Relaxed structures from a DFT study of MgO (Fm-3m); in shear on (111) along [11-2]

They can include metastable forms, forms that only their symmetry keeps from distorting, and reference structures, such as a clean host or a free molecule. Many lattices were held, and may come from another functional.

The crystal (MgO), relaxed in r2SCAN with its shear strain held at 1.4% and its other strains free:
{"group": "C2/m", "cell": {"a": 5.116, "b": 2.97, "c": 2.985, "beta": 125.5}, "sites": [["Mg", "2a", 0, 0, 0], ["O", "2d", 0, 0.5, 0.5]]}

The crystal (MgO), relaxed in r2SCAN with its shear strain held at 3.5% and its other strains free:
{"group": "C2/m", "cell": {"a": 5.088, "b": 2.975, "c": 3.016, "beta": 125.9}, "sites": [["Mg", "2a", 0, 0, 0], ["O", "2d", 0, 0.5, 0.5]]}

The crystal (MgO), relaxed in r2SCAN with its shear strain held at 7% and its other strains free:
{"group": "C2/m", "cell": {"a": 5.054, "b": 2.983, "c": 3.072, "beta": 126.65}, "sites": [["Mg", "2a", 0, 0, 0], ["O", "2d", 0, 0.5, 0.5]]}

The crystal (MgO), relaxed in r2SCAN with its shear strain held at 10.5% and its other strains free:
{"group": "C2/m", "cell": {"a": 5.035, "b": 2.991, "c": 3.135, "beta": 127.5}, "sites": [["Mg", "2a", 0, 0, 0], ["O", "2d", 0, 0.5, 0.5]]}

The crystal (MgO), relaxed in r2SCAN with its shear strain held at 14% and its other strains free:
{"group": "C2/m", "cell": {"a": 5.032, "b": 2.999, "c": 3.203, "beta": 128.44}, "sites": [["Mg", "2a", 0, 0, 0], ["O", "2d", 0, 0.5, 0.5]]}

The crystal (MgO), relaxed in r2SCAN with its shear strain held at 17.5% and its other strains free:
{"group": "C2/m", "cell": {"a": 5.042, "b": 3.009, "c": 3.276, "beta": 129.43}, "sites": [["Mg", "2a", 0, 0, 0], ["O", "2d", 0, 0.5, 0.5]]}

The crystal (MgO), relaxed in r2SCAN with its shear strain held at 21% and its other strains free:
{"group": "C2/m", "cell": {"a": 5.064, "b": 3.019, "c": 3.353, "beta": 130.46}, "sites": [["Mg", "2a", 0, 0, 0], ["O", "2d", 0, 0.5, 0.5]]}

The crystal (MgO), relaxed in r2SCAN with its shear strain held at 24.5% and its other strains free:
{"group": "C2/m", "cell": {"a": 5.096, "b": 3.03, "c": 3.434, "beta": 131.5}, "sites": [["Mg", "2a", 0, 0, 0], ["O", "2d", 0, 0.5, 0.5]]}

The crystal (MgO), relaxed in r2SCAN with its shear strain held at 28% and its other strains free:
{"group": "C2/m", "cell": {"a": 5.138, "b": 3.043, "c": 3.518, "beta": 132.56}, "sites": [["Mg", "2a", 0, 0, 0], ["O", "2d", 0, 0.5, 0.5]]}

The crystal (MgO), relaxed in r2SCAN with its shear strain held at 31.5% and its other strains free:
{"group": "C2/m", "cell": {"a": 5.188, "b": 3.057, "c": 3.604, "beta": 133.59}, "sites": [["Mg", "2a", 0, 0, 0], ["O", "2d", 0, 0.5, 0.5]]}

The crystal (MgO), relaxed in r2SCAN with its shear strain held at 35% and its other strains free:
{"group": "C2/m", "cell": {"a": 5.245, "b": 3.074, "c": 3.692, "beta": 134.65}, "sites": [["Mg", "2a", 0, 0, 0], ["O", "2d", 0, 0.5, 0.5]]}

The crystal (MgO), relaxed in r2SCAN with its shear strain held at 45.5% and its other strains free:
{"group": "C2/m", "cell": {"a": 5.367, "b": 3.131, "c": 3.677, "beta": 132.32}, "sites": [["Mg", "2a", 0, 0, 0], ["O", "2c", 0, 0, 0.5]]}

The crystal (MgO), relaxed in r2SCAN with its shear strain held at 49% and its other strains free:
{"group": "C2/m", "cell": {"a": 5.408, "b": 3.153, "c": 3.663, "beta": 131.32}, "sites": [["Mg", "2a", 0, 0, 0], ["O", "2c", 0, 0, 0.5]]}

The crystal (MgO), relaxed in r2SCAN with its shear strain held at 38.5% and its other strains free:
{"group": "C2/m", "cell": {"a": 5.289, "b": 3.091, "c": 3.711, "beta": 134.34}, "sites": [["Mg", "2a", 0, 0, 0], ["O", "2c", 0, 0, 0.5]]}

The crystal (MgO), relaxed in r2SCAN with its shear strain held at 42% and its other strains free:
{"group": "C2/m", "cell": {"a": 5.327, "b": 3.11, "c": 3.693, "beta": 133.33}, "sites": [["Mg", "2a", 0, 0, 0], ["O", "2c", 0, 0, 0.5]]}

The crystal (MgO), relaxed in PBEsol with its shear strain held at 1.4% and its other strains free:
{"group": "C2/m", "cell": {"a": 5.135, "b": 2.981, "c": 2.996, "beta": 125.5}, "sites": [["Mg", "2a", 0, 0, 0], ["O", "2d", 0, 0.5, 0.5]]}

The crystal (MgO), relaxed in PBEsol with its shear strain held at 3.5% and its other strains free:
{"group": "C2/m", "cell": {"a": 5.107, "b": 2.985, "c": 3.027, "beta": 125.89}, "sites": [["Mg", "2a", 0, 0, 0], ["O", "2d", 0, 0.5, 0.5]]}

The crystal (MgO), relaxed in PBEsol with its shear strain held at 7% and its other strains free:
{"group": "C2/m", "cell": {"a": 5.073, "b": 2.993, "c": 3.084, "beta": 126.64}, "sites": [["Mg", "2a", 0, 0, 0], ["O", "2d", 0, 0.5, 0.5]]}

The crystal (MgO), relaxed in PBEsol with its shear strain held at 10.5% and its other strains free:
{"group": "C2/m", "cell": {"a": 5.055, "b": 3.001, "c": 3.147, "beta": 127.5}, "sites": [["Mg", "2a", 0, 0, 0], ["O", "2d", 0, 0.5, 0.5]]}

The crystal (MgO), relaxed in PBEsol with its shear strain held at 14% and its other strains free:
{"group": "C2/m", "cell": {"a": 5.052, "b": 3.009, "c": 3.215, "beta": 128.44}, "sites": [["Mg", "2a", 0, 0, 0], ["O", "2d", 0, 0.5, 0.5]]}

The crystal (MgO), relaxed in PBEsol with its shear strain held at 17.5% and its other strains free:
{"group": "C2/m", "cell": {"a": 5.062, "b": 3.017, "c": 3.289, "beta": 129.42}, "sites": [["Mg", "2a", 0, 0, 0], ["O", "2d", 0, 0.5, 0.5]]}

The crystal (MgO), relaxed in PBEsol with its shear strain held at 21% and its other strains free:
{"group": "C2/m", "cell": {"a": 5.084, "b": 3.026, "c": 3.366, "beta": 130.47}, "sites": [["Mg", "2a", 0, 0, 0], ["O", "2d", 0, 0.5, 0.5]]}

The crystal (MgO), relaxed in PBEsol with its shear strain held at 24.5% and its other strains free:
{"group": "C2/m", "cell": {"a": 5.116, "b": 3.037, "c": 3.447, "beta": 131.49}, "sites": [["Mg", "2a", 0, 0, 0], ["O", "2d", 0, 0.5, 0.5]]}

The crystal (MgO), relaxed in PBEsol with its shear strain held at 28% and its other strains free:
{"group": "C2/m", "cell": {"a": 5.16, "b": 3.049, "c": 3.531, "beta": 132.58}, "sites": [["Mg", "2a", 0, 0, 0], ["O", "2d", 0, 0.5, 0.5]]}

The crystal (MgO), relaxed in PBEsol with its shear strain held at 31.5% and its other strains free:
{"group": "C2/m", "cell": {"a": 5.208, "b": 3.062, "c": 3.618, "beta": 133.61}, "sites": [["Mg", "2a", 0, 0, 0], ["O", "2d", 0, 0.5, 0.5]]}

The crystal (MgO), relaxed in PBEsol with its shear strain held at 35% and its other strains free:
{"group": "C2/m", "cell": {"a": 5.267, "b": 3.076, "c": 3.707, "beta": 134.66}, "sites": [["Mg", "2a", 0, 0, 0], ["O", "2d", 0, 0.5, 0.5]]}

The crystal (MgO), relaxed in PBEsol with its shear strain held at 38.5% and its other strains free:
{"group": "C2/m", "cell": {"a": 5.312, "b": 3.092, "c": 3.727, "beta": 134.36}, "sites": [["Mg", "2a", 0, 0, 0], ["O", "2c", 0, 0, 0.5]]}

The crystal (MgO), relaxed in PBEsol with its shear strain held at 45.5% and its other strains free:
{"group": "C2/m", "cell": {"a": 5.387, "b": 3.128, "c": 3.691, "beta": 132.32}, "sites": [["Mg", "2a", 0, 0, 0], ["O", "2c", 0, 0, 0.5]]}

The crystal (MgO), relaxed in PBEsol with its shear strain held at 49% and its other strains free:
{"group": "C2/m", "cell": {"a": 5.429, "b": 3.148, "c": 3.677, "beta": 131.32}, "sites": [["Mg", "2a", 0, 0, 0], ["O", "2c", 0, 0, 0.5]]}

The crystal (MgO), relaxed in PBEsol with its shear strain held at 42% and its other strains free:
{"group": "C2/m", "cell": {"a": 5.347, "b": 3.109, "c": 3.707, "beta": 133.33}, "sites": [["Mg", "2a", 0, 0, 0], ["O", "2c", 0, 0, 0.5]]}

The crystal (MgO), relaxed in RPBE with its shear strain held at 1.4% and its other strains free:
{"group": "C2/m", "cell": {"a": 5.232, "b": 3.039, "c": 3.053, "beta": 125.52}, "sites": [["Mg", "2a", 0, 0, 0], ["O", "2d", 0, 0.5, 0.5]]}

The crystal (MgO), relaxed in RPBE with its shear strain held at 3.5% and its other strains free:
{"group": "C2/m", "cell": {"a": 5.202, "b": 3.046, "c": 3.083, "beta": 125.95}, "sites": [["Mg", "2a", 0, 0, 0], ["O", "2d", 0, 0.5, 0.5]]}

The crystal (MgO), relaxed in RPBE with its shear strain held at 7% and its other strains free:
{"group": "C2/m", "cell": {"a": 5.166, "b": 3.058, "c": 3.139, "beta": 126.73}, "sites": [["Mg", "2a", 0, 0, 0], ["O", "2d", 0, 0.5, 0.5]]}

The crystal (MgO), relaxed in RPBE with its shear strain held at 10.5% and its other strains free:
{"group": "C2/m", "cell": {"a": 5.146, "b": 3.071, "c": 3.202, "beta": 127.6}, "sites": [["Mg", "2a", 0, 0, 0], ["O", "2d", 0, 0.5, 0.5]]}

The crystal (MgO), relaxed in RPBE with its shear strain held at 14% and its other strains free:
{"group": "C2/m", "cell": {"a": 5.141, "b": 3.084, "c": 3.27, "beta": 128.55}, "sites": [["Mg", "2a", 0, 0, 0], ["O", "2d", 0, 0.5, 0.5]]}

The crystal (MgO), relaxed in RPBE with its shear strain held at 17.5% and its other strains free:
{"group": "C2/m", "cell": {"a": 5.149, "b": 3.098, "c": 3.344, "beta": 129.54}, "sites": [["Mg", "2a", 0, 0, 0], ["O", "2d", 0, 0.5, 0.5]]}

The crystal (MgO), relaxed in RPBE with its shear strain held at 21% and its other strains free:
{"group": "C2/m", "cell": {"a": 5.17, "b": 3.113, "c": 3.422, "beta": 130.56}, "sites": [["Mg", "2a", 0, 0, 0], ["O", "2d", 0, 0.5, 0.5]]}

The crystal (MgO), relaxed in RPBE with its shear strain held at 24.5% and its other strains free:
{"group": "C2/m", "cell": {"a": 5.2, "b": 3.128, "c": 3.503, "beta": 131.59}, "sites": [["Mg", "2a", 0, 0, 0], ["O", "2d", 0, 0.5, 0.5]]}

The crystal (MgO), relaxed in RPBE with its shear strain held at 28% and its other strains free:
{"group": "C2/m", "cell": {"a": 5.241, "b": 3.145, "c": 3.588, "beta": 132.64}, "sites": [["Mg", "2a", 0, 0, 0], ["O", "2d", 0, 0.5, 0.5]]}

The crystal (MgO), relaxed in RPBE with its shear strain held at 31.5% and its other strains free:
{"group": "C2/m", "cell": {"a": 5.29, "b": 3.164, "c": 3.675, "beta": 133.67}, "sites": [["Mg", "2a", 0, 0, 0], ["O", "2d", 0, 0.5, 0.5]]}

The crystal (MgO), relaxed in RPBE with its shear strain held at 35% and its other strains free:
{"group": "C2/m", "cell": {"a": 5.346, "b": 3.183, "c": 3.765, "beta": 134.69}, "sites": [["Mg", "2a", 0, 0, 0], ["O", "2d", 0, 0.5, 0.5]]}

The crystal (MgO), relaxed in RPBE with its shear strain held at 42% and its other strains free:
{"group": "C2/m", "cell": {"a": 5.427, "b": 3.228, "c": 3.758, "beta": 133.31}, "sites": [["Mg", "2a", 0, 0, 0], ["O", "2c", 0, 0, 0.5]]}

The crystal (MgO), relaxed in RPBE with its shear strain held at 45.5% and its other strains free:
{"group": "C2/m", "cell": {"a": 5.469, "b": 3.252, "c": 3.741, "beta": 132.33}, "sites": [["Mg", "2a", 0, 0, 0], ["O", "2c", 0, 0, 0.5]]}

The crystal (MgO), relaxed in RPBE with its shear strain held at 49% and its other strains free:
{"group": "C2/m", "cell": {"a": 5.513, "b": 3.278, "c": 3.726, "beta": 131.34}, "sites": [["Mg", "2a", 0, 0, 0], ["O", "2c", 0, 0, 0.5]]}

The crystal (MgO), relaxed in RPBE with its shear strain held at 38.5% and its other strains free:
{"group": "C2/m", "cell": {"a": 5.389, "b": 3.204, "c": 3.778, "beta": 134.31}, "sites": [["Mg", "2a", 0, 0, 0], ["O", "2c", 0, 0, 0.5]]}
